Relaxed surfaces of Cl3Zr (P63/mcm)

Miller indices refer to the conventional cell with roughly a = 6.3 Å, c = 6.1 Å. A slab's termination, or an adsorbate's site, needn't be the most stable one. Unless it was free, the lattice is the bulk crystal's, which may come from another functional.

A (21-30) slab with H added as an adsorbate (24 Cl, 1 H and 8 Zr atoms), relaxed in r2SCAN with the first 16 atoms held:
33
Lattice="6.021 0 0 0 16.8611 0 0 0 25.2874" pbc="T T F"
Cl 4.516 0.526 6.182
Cl 1.505 2.524 6.676
Cl 1.505 15.911 7.593
Zr 0.065 1.053 8.142
Zr 2.946 1.053 8.142
Cl 4.516 6.94 8.154
Cl 4.516 3.014 8.666
Cl 1.505 8.867 8.844
Cl 1.505 5.319 9.414
Cl 4.516 16.482 9.579
Cl 1.505 1.579 10.151
Zr 0.065 7.258 10.157
Zr 2.946 7.258 10.157
Cl 4.516 12.884 10.582
Cl 4.516 9.152 10.885
Cl 1.505 14.785 11.343
Cl 4.517 5.701 11.443
Cl 1.507 11.298 11.861
Cl 1.505 7.587 12.201
Zr 3.027 13.201 12.624
Zr 6.006 13.2 12.624
Cl 4.557 2.269 12.908
Cl 1.546 3.753 13.007
Cl 4.518 15.115 13.354
Cl 4.516 11.588 13.901
Cl 1.546 0.678 13.984
Cl 1.506 13.492 14.644
Zr 0.126 2.635 14.887
Zr 2.967 2.635 14.886
H 1.547 3.887 15.447
Cl 4.557 4.499 15.639
Cl 4.557 0.976 15.999
Cl 1.546 1.95 16.939

A (21-30) slab with H added as an adsorbate (24 Cl, 1 H and 8 Zr atoms), relaxed in r2SCAN with the first 16 atoms held:
33
Lattice="6.021 0 0 0 16.8611 0 0 0 25.2874" pbc="T T F"
Cl 4.516 0.526 6.182
Cl 1.505 2.524 6.676
Cl 1.505 15.911 7.593
Zr 0.065 1.053 8.142
Zr 2.946 1.053 8.142
Cl 4.516 6.94 8.154
Cl 4.516 3.014 8.666
Cl 1.505 8.867 8.844
Cl 1.505 5.319 9.414
Cl 4.516 16.482 9.579
Cl 1.505 1.579 10.151
Zr 0.065 7.258 10.157
Zr 2.946 7.258 10.157
Cl 4.516 12.884 10.582
Cl 4.516 9.152 10.885
Cl 1.505 14.785 11.343
Cl 1.505 11.469 11.212
Cl 4.515 5.677 11.434
Cl 1.505 7.585 12.202
Cl 4.499 1.893 12.7
Zr 0.084 13.023 12.66
Zr 2.926 13.021 12.661
Cl 1.489 3.886 13.212
Cl 4.515 11.232 13.52
H 1.505 14.015 13.613
Cl 4.515 14.749 13.696
Cl 1.488 0.46 14.182
Cl 1.504 11.74 14.402
Zr 2.996 2.445 14.678
Zr 6.001 2.445 14.677
Cl 4.498 4.435 15.188
Cl 4.499 1.021 16.155
Cl 1.488 3.01 16.651

A (21-30) slab (24 Cl and 8 Zr atoms), relaxed in r2SCAN with the first 16 atoms held:
32
Lattice="6.021 0 0 0 16.8611 0 0 0 25.2874" pbc="T T F"
Cl 4.516 0.526 6.182
Cl 1.505 2.524 6.676
Cl 1.505 15.911 7.593
Zr 0.065 1.053 8.142
Zr 2.946 1.053 8.142
Cl 4.516 6.94 8.154
Cl 4.516 3.014 8.666
Cl 1.505 8.867 8.844
Cl 1.505 5.319 9.414
Cl 4.516 16.482 9.579
Cl 1.505 1.579 10.151
Zr 0.065 7.258 10.157
Zr 2.946 7.258 10.157
Cl 4.516 12.884 10.582
Cl 4.516 9.152 10.885
Cl 1.505 14.785 11.343
Cl 4.516 5.689 11.447
Cl 1.505 11.285 11.865
Cl 1.505 7.591 12.205
Cl 4.514 2.021 12.643
Zr 3.028 13.187 12.622
Zr 6.003 13.187 12.622
Cl 1.504 3.994 13.184
Cl 4.516 15.106 13.378
Cl 4.516 11.578 13.91
Cl 1.504 0.563 14.102
Zr 3.021 2.544 14.636
Zr 6.008 2.544 14.636
Cl 1.505 13.488 14.649
Cl 4.514 4.531 15.181
Cl 4.514 1.083 16.087
Cl 1.504 3.074 16.619

A (21-30) slab with CO added as an adsorbate (1 C, 24 Cl, 1 O and 8 Zr atoms), relaxed in r2SCAN with the first 16 atoms held:
34
Lattice="6.021 0 0 0 16.8611 0 0 0 25.2874" pbc="T T F"
Cl 4.516 0.526 6.182
Cl 1.505 2.524 6.676
Cl 1.505 15.911 7.593
Zr 0.065 1.053 8.142
Zr 2.946 1.053 8.142
Cl 4.516 6.94 8.154
Cl 4.516 3.014 8.666
Cl 1.505 8.867 8.844
Cl 1.505 5.319 9.414
Cl 4.516 16.482 9.579
Cl 1.505 1.579 10.151
Zr 0.065 7.258 10.157
Zr 2.946 7.258 10.157
Cl 4.516 12.884 10.582
Cl 4.516 9.152 10.885
Cl 1.505 14.785 11.343
Cl 4.516 5.676 11.422
Cl 1.505 11.284 11.871
Cl 1.505 7.567 12.21
Zr 3.03 13.19 12.621
Zr 6.002 13.19 12.621
Cl 4.863 2.076 13.023
Cl 4.516 15.113 13.352
Cl 1.704 3.968 13.557
Cl 4.516 11.587 13.92
Cl 1.703 0.694 14.439
Cl 1.505 13.502 14.647
Zr 3.318 2.579 14.913
Cl 4.723 4.762 14.93
Zr 0.202 2.656 15.201
Cl 4.723 0.695 16.016
Cl 2.066 3.138 16.994
C 5.256 3.192 17.207
O 4.937 3.474 18.261

A (21-30) slab with CO added as an adsorbate (1 C, 24 Cl, 1 O and 8 Zr atoms), relaxed in r2SCAN with the first 16 atoms held:
34
Lattice="6.021 0 0 0 16.8611 0 0 0 25.2874" pbc="T T F"
Cl 4.516 0.526 6.182
Cl 1.505 2.524 6.676
Cl 1.505 15.911 7.593
Zr 0.065 1.053 8.142
Zr 2.946 1.053 8.142
Cl 4.516 6.94 8.154
Cl 4.516 3.014 8.666
Cl 1.505 8.867 8.844
Cl 1.505 5.319 9.414
Cl 4.516 16.482 9.579
Cl 1.505 1.579 10.151
Zr 0.065 7.258 10.157
Zr 2.946 7.258 10.157
Cl 4.516 12.884 10.582
Cl 4.516 9.152 10.885
Cl 1.505 14.785 11.343
Cl 4.516 5.688 11.447
Cl 1.505 11.285 11.869
Cl 1.506 7.588 12.206
Zr 3.03 13.189 12.623
Zr 6.002 13.189 12.623
Cl 4.5 2.023 12.67
Cl 1.49 3.995 13.212
Cl 4.516 15.11 13.377
Cl 4.516 11.58 13.913
Cl 1.491 0.562 14.128
Cl 1.505 13.493 14.649
Zr 3.006 2.545 14.663
Zr 5.996 2.544 14.663
Cl 4.502 4.531 15.208
C 0.762 7.462 15.837
O 1.55 6.658 15.866
Cl 4.5 1.083 16.115
Cl 1.49 3.067 16.647
